Relaxed crystal structures

Li2Ca (P63/mmc), relaxed in r2SCAN:
{"group": "P6_3/mmc", "cell": {"a": 6.234, "c": 10.134}, "sites": [["Ca", "4f", "1/3", "2/3", 0.0622], ["Li", "2a", 0, 0, 0], ["Li", "6h", 0.8323, 0.6646, 0.25]]}

Na2Ba (P63/mmc), relaxed in r2SCAN:
{"group": "P6_3/mmc", "cell": {"a": 7.398, "c": 11.929}, "sites": [["Ba", "4f", "1/3", "2/3", 0.061], ["Na", "2a", 0, 0, 0], ["Na", "6h", 0.8315, 0.663, 0.25]]}

NaBa2Ca3 (P63/mmc), relaxed in r2SCAN:
{"group": "P6_3/mmc", "cell": {"a": 7.662, "c": 12.202}, "sites": [["Ba", "4f", "1/3", "2/3", 0.0639], ["Na", "2a", 0, 0, 0], ["Ca", "6h", 0.8317, 0.6634, 0.25]]}

LiBa2Ca3 (P63/mmc), relaxed in r2SCAN:
{"group": "P6_3/mmc", "cell": {"a": 7.632, "c": 11.659}, "sites": [["Ba", "4f", "1/3", "2/3", 0.0617], ["Li", "2a", 0, 0, 0], ["Ca", "6h", 0.8348, 0.6696, 0.25]]}

Li3Ba2Ca (P63/mmc), relaxed in r2SCAN:
{"group": "P6_3/mmc", "cell": {"a": 7.142, "c": 11.04}, "sites": [["Ba", "4f", "1/3", "2/3", 0.0625], ["Ca", "2a", 0, 0, 0], ["Li", "6h", 0.8235, 0.647, 0.25]]}
